Relaxed structures from a DFT study of AlCp adsorbed on Al-terminated Al3Ti(110)

They can include metastable forms and reference structures, such as a clean host or a free molecule. Learned potentials proposed many of the starting structures, and made any amorphous part.

A slab (Al67C5H5Ti18), relaxed in rev-vdW-DF2 with the first 48 atoms held:
95
Lattice="10.842 0 0 -2.7105 12.9145 0 0 0 25" pbc="T T F"
Al 1.355 2.152 6
Al 4.066 2.152 6
Al 6.776 2.152 6
Al 9.487 2.152 6
Al -1.355 6.457 6
Al 1.355 6.457 6
Al 4.066 6.457 6
Al 6.776 6.457 6
Al -1.355 10.762 6
Al 1.355 10.762 6
Al 4.066 10.762 6
Al 6.776 10.762 6
Al 0 0 7.355
Ti 2.711 0 7.355
Al 5.421 0 7.355
Ti 8.132 0 7.355
Ti 0 4.305 7.355
Al 2.71 4.305 7.355
Ti 5.421 4.305 7.355
Al 8.132 4.305 7.355
Al 0 8.61 7.355
Ti 2.711 8.61 7.355
Al 5.421 8.61 7.355
Ti 8.131 8.61 7.355
Al 1.355 2.152 8.71
Al 4.066 2.152 8.71
Al 6.776 2.152 8.71
Al 9.487 2.152 8.71
Al -1.355 6.457 8.71
Al 1.355 6.457 8.71
Al 4.066 6.457 8.71
Al 6.776 6.457 8.71
Al -1.355 10.762 8.71
Al 1.355 10.762 8.71
Al 4.066 10.762 8.71
Al 6.776 10.762 8.71
Ti 0 0 10.066
Al 2.711 0 10.066
Ti 5.421 0 10.066
Al 8.132 0 10.066
Al 0 4.305 10.066
Ti 2.71 4.305 10.066
Al 5.421 4.305 10.066
Ti 8.132 4.305 10.066
Ti 0 8.61 10.066
Al 2.711 8.61 10.066
Ti 5.421 8.61 10.066
Al 8.131 8.61 10.066
Al 1.355 2.154 11.387
Al 4.066 2.155 11.388
Al 6.774 2.152 11.413
Al 9.488 2.152 11.412
Al 1.355 6.457 11.409
Al 4.067 6.459 11.407
Al 6.776 6.457 11.408
Al 9.485 6.455 11.407
Al -1.356 10.759 11.39
Al 1.355 10.76 11.385
Al 4.064 10.763 11.413
Al 6.779 10.763 11.412
Ti 2.711 0 12.836
Ti 8.131 0 12.795
Ti -0.002 4.31 12.785
Ti 5.423 4.313 12.782
Ti 2.712 8.604 12.784
Ti 8.129 8.602 12.783
Al 5.439 0.001 12.927
Al 10.825 -0.001 12.927
Al 2.71 4.322 12.963
Al 8.132 4.309 12.965
Al -0.001 8.593 12.963
Al 5.421 8.605 12.965
Al 1.315 2.196 14.008
Al 4.109 2.202 14.005
Al -1.398 10.716 14.009
Al 1.396 10.717 14.004
Al 6.787 2.153 14.068
Al 9.476 2.15 14.065
Al -1.354 6.454 14.062
Al 1.355 6.457 14.065
Al 4.065 6.46 14.062
Al 6.776 6.457 14.062
Al 4.076 10.764 14.066
Al 6.765 10.761 14.067
Al 2.729 0.002 15.428
H 3.722 2.093 17.334
H 0.527 10.662 17.334
H 2.347 12.66 17.283
C 1.267 12.779 17.337
C 1.879 0.816 17.385
C 3.273 1.103 17.362
H 1.074 1.547 17.385
C 0.308 11.727 17.366
H -1.935 11.776 17.381
C -0.989 12.313 17.384

A slab (Al67C5H5Ti18), relaxed in rev-vdW-DF2 with the first 48 atoms held:
95
Lattice="10.842 0 0 -2.7105 12.9145 0 0 0 25" pbc="T T F"
Al 1.355 2.152 6
Al 4.066 2.152 6
Al 6.776 2.152 6
Al 9.487 2.152 6
Al -1.355 6.457 6
Al 1.355 6.457 6
Al 4.066 6.457 6
Al 6.776 6.457 6
Al -1.355 10.762 6
Al 1.355 10.762 6
Al 4.066 10.762 6
Al 6.776 10.762 6
Al 0 0 7.355
Ti 2.711 0 7.355
Al 5.421 0 7.355
Ti 8.132 0 7.355
Ti 0 4.305 7.355
Al 2.71 4.305 7.355
Ti 5.421 4.305 7.355
Al 8.132 4.305 7.355
Al 0 8.61 7.355
Ti 2.711 8.61 7.355
Al 5.421 8.61 7.355
Ti 8.131 8.61 7.355
Al 1.355 2.152 8.71
Al 4.066 2.152 8.71
Al 6.776 2.152 8.71
Al 9.487 2.152 8.71
Al -1.355 6.457 8.71
Al 1.355 6.457 8.71
Al 4.066 6.457 8.71
Al 6.776 6.457 8.71
Al -1.355 10.762 8.71
Al 1.355 10.762 8.71
Al 4.066 10.762 8.71
Al 6.776 10.762 8.71
Ti 0 0 10.066
Al 2.711 0 10.066
Ti 5.421 0 10.066
Al 8.132 0 10.066
Al 0 4.305 10.066
Ti 2.71 4.305 10.066
Al 5.421 4.305 10.066
Ti 8.132 4.305 10.066
Ti 0 8.61 10.066
Al 2.711 8.61 10.066
Ti 5.421 8.61 10.066
Al 8.131 8.61 10.066
Al 1.356 2.155 11.407
Al 4.066 2.152 11.408
Al 6.775 2.15 11.407
Al 9.486 2.152 11.409
Al -1.355 6.455 11.386
Al 1.353 6.458 11.413
Al 4.068 6.458 11.413
Al 6.776 6.455 11.389
Al -1.355 10.765 11.389
Al 1.352 10.761 11.413
Al 4.067 10.761 11.412
Al 6.776 10.764 11.386
Ti 2.712 0.008 12.783
Ti 8.129 0.006 12.784
Ti 0.001 4.299 12.784
Ti 5.418 4.297 12.782
Ti 2.71 8.609 12.795
Ti 8.13 8.61 12.836
Al 0.017 8.611 12.927
Al 5.403 8.608 12.927
Al 0 0.017 12.963
Al 5.421 0.004 12.965
Al 2.709 4.3 12.965
Al 8.131 4.288 12.963
Al -1.316 6.414 14.006
Al 6.732 6.409 14.007
Al -1.313 10.81 14.008
Al 6.735 10.807 14.006
Al 6.777 2.15 14.062
Al 1.354 2.155 14.062
Al 4.065 2.152 14.062
Al 9.486 2.152 14.065
Al 1.365 6.459 14.066
Al 4.054 6.456 14.067
Al 1.365 10.763 14.068
Al 4.054 10.76 14.065
Al 8.123 8.613 15.429
H 8.344 6.319 17.341
H 6.015 7.689 17.34
H -0.474 8.112 17.332
C 8.24 7.401 17.371
C 7.013 8.122 17.364
C -1.536 8.346 17.362
C 7.32 9.514 17.372
C 8.736 9.652 17.374
H 6.597 10.327 17.358
H -1.554 10.589 17.357

A slab (Al67C5H5Ti18), relaxed in rev-vdW-DF2 with the first 48 atoms held:
95
Lattice="10.842 0 0 -2.7105 12.9145 0 0 0 25" pbc="T T F"
Al 1.355 2.152 6
Al 4.066 2.152 6
Al 6.776 2.152 6
Al 9.487 2.152 6
Al -1.355 6.457 6
Al 1.355 6.457 6
Al 4.066 6.457 6
Al 6.776 6.457 6
Al -1.355 10.762 6
Al 1.355 10.762 6
Al 4.066 10.762 6
Al 6.776 10.762 6
Al 0 0 7.355
Ti 2.711 0 7.355
Al 5.421 0 7.355
Ti 8.132 0 7.355
Ti 0 4.305 7.355
Al 2.71 4.305 7.355
Ti 5.421 4.305 7.355
Al 8.132 4.305 7.355
Al 0 8.61 7.355
Ti 2.711 8.61 7.355
Al 5.421 8.61 7.355
Ti 8.131 8.61 7.355
Al 1.355 2.152 8.71
Al 4.066 2.152 8.71
Al 6.776 2.152 8.71
Al 9.487 2.152 8.71
Al -1.355 6.457 8.71
Al 1.355 6.457 8.71
Al 4.066 6.457 8.71
Al 6.776 6.457 8.71
Al -1.355 10.762 8.71
Al 1.355 10.762 8.71
Al 4.066 10.762 8.71
Al 6.776 10.762 8.71
Ti 0 0 10.066
Al 2.711 0 10.066
Ti 5.421 0 10.066
Al 8.132 0 10.066
Al 0 4.305 10.066
Ti 2.71 4.305 10.066
Al 5.421 4.305 10.066
Ti 8.132 4.305 10.066
Ti 0 8.61 10.066
Al 2.711 8.61 10.066
Ti 5.421 8.61 10.066
Al 8.131 8.61 10.066
Al 4.073 2.147 11.409
Al 1.367 2.167 11.423
Al 6.773 2.151 11.403
Al 9.482 2.156 11.431
Al 1.349 6.459 11.41
Al 4.06 6.456 11.414
Al 6.772 6.459 11.41
Al 9.483 6.46 11.405
Al -1.343 10.742 11.418
Al 6.768 10.749 11.412
Al 1.363 10.771 11.401
Al 4.062 10.77 11.404
Al -2.672 12.91 12.634
Ti -0.008 4.322 12.776
Ti 5.407 4.304 12.783
Ti 2.7 8.616 12.785
Ti 8.122 8.604 12.772
Ti 0 12.912 12.809
Ti 8.164 0.003 12.862
Al 8.112 4.349 12.947
Al 5.43 0.003 12.967
Al 2.699 4.327 12.971
Al -0.011 8.603 12.976
Al 5.404 8.575 12.957
Al 6.749 2.187 14.05
Al 4.051 10.74 14.05
Al 1.344 10.76 14.045
Al 1.317 2.158 14.098
Al 4.042 2.162 14.059
Al 9.472 2.255 14.111
Al 1.349 6.456 14.069
Al 4.054 6.456 14.077
Al 6.759 6.462 14.071
Al 9.474 6.467 14.065
Al -1.39 10.749 14.131
Al 6.764 10.675 14.074
Al 10.502 0.04 15.132
H -1.07 9.404 16.801
C -1.782 10.222 16.911
C -1.47 11.577 16.937
H -0.478 12.019 16.88
H 7.109 9.126 17.103
C 7.646 10.073 17.095
C 8.133 12.333 17.099
C 7.082 11.328 17.239
H 6.03 11.549 17.414
H -0.021 0.364 17.652

A slab (Al67C5H5Ti18), relaxed in rev-vdW-DF2 with the first 48 atoms held:
95
Lattice="10.842 0 0 -2.7105 12.9145 0 0 0 25" pbc="T T F"
Al 1.355 2.152 6
Al 4.066 2.152 6
Al 6.776 2.152 6
Al 9.487 2.152 6
Al -1.355 6.457 6
Al 1.355 6.457 6
Al 4.066 6.457 6
Al 6.776 6.457 6
Al -1.355 10.762 6
Al 1.355 10.762 6
Al 4.066 10.762 6
Al 6.776 10.762 6
Al 0 0 7.355
Ti 2.711 0 7.355
Al 5.421 0 7.355
Ti 8.132 0 7.355
Ti 0 4.305 7.355
Al 2.71 4.305 7.355
Ti 5.421 4.305 7.355
Al 8.132 4.305 7.355
Al 0 8.61 7.355
Ti 2.711 8.61 7.355
Al 5.421 8.61 7.355
Ti 8.131 8.61 7.355
Al 1.355 2.152 8.71
Al 4.066 2.152 8.71
Al 6.776 2.152 8.71
Al 9.487 2.152 8.71
Al -1.355 6.457 8.71
Al 1.355 6.457 8.71
Al 4.066 6.457 8.71
Al 6.776 6.457 8.71
Al -1.355 10.762 8.71
Al 1.355 10.762 8.71
Al 4.066 10.762 8.71
Al 6.776 10.762 8.71
Ti 0 0 10.066
Al 2.711 0 10.066
Ti 5.421 0 10.066
Al 8.132 0 10.066
Al 0 4.305 10.066
Ti 2.71 4.305 10.066
Al 5.421 4.305 10.066
Ti 8.132 4.305 10.066
Ti 0 8.61 10.066
Al 2.711 8.61 10.066
Ti 5.421 8.61 10.066
Al 8.131 8.61 10.066
Al 4.065 2.15 11.388
Al 1.358 2.153 11.413
Al 6.776 2.151 11.387
Al 9.485 2.153 11.412
Al 1.357 6.457 11.413
Al 4.066 6.459 11.385
Al 6.777 6.46 11.39
Al 9.484 6.457 11.413
Al -1.355 10.762 11.408
Al 1.354 10.76 11.407
Al 4.066 10.762 11.409
Al 6.778 10.764 11.407
Ti 0 4.305 12.795
Ti 5.421 4.305 12.836
Ti 2.709 8.616 12.784
Ti 8.134 8.617 12.783
Ti -0.003 12.906 12.782
Ti 5.423 12.909 12.784
Al 2.693 4.304 12.927
Al 8.149 4.306 12.927
Al 0 8.614 12.965
Al 5.421 8.627 12.963
Al 2.711 12.897 12.963
Al 8.131 12.91 12.965
Al 4.022 2.103 14.005
Al 6.816 2.109 14.008
Al 4.024 6.503 14.004
Al 6.819 6.503 14.01
Al 1.345 2.152 14.068
Al 9.497 2.155 14.065
Al -1.345 6.458 14.067
Al 1.344 6.456 14.066
Al -1.355 10.762 14.062
Al 1.356 10.759 14.062
Al 4.066 10.762 14.065
Al 6.775 10.765 14.062
Al 5.397 4.303 15.428
H 4.604 2.124 17.329
H 3.047 4.332 17.274
C 4.133 4.316 17.333
H 4.665 6.495 17.334
H 7.186 2.922 17.388
C 4.954 3.153 17.361
C 6.314 3.573 17.386
C 6.334 4.999 17.388
C 4.987 5.457 17.364
H 7.223 5.625 17.39
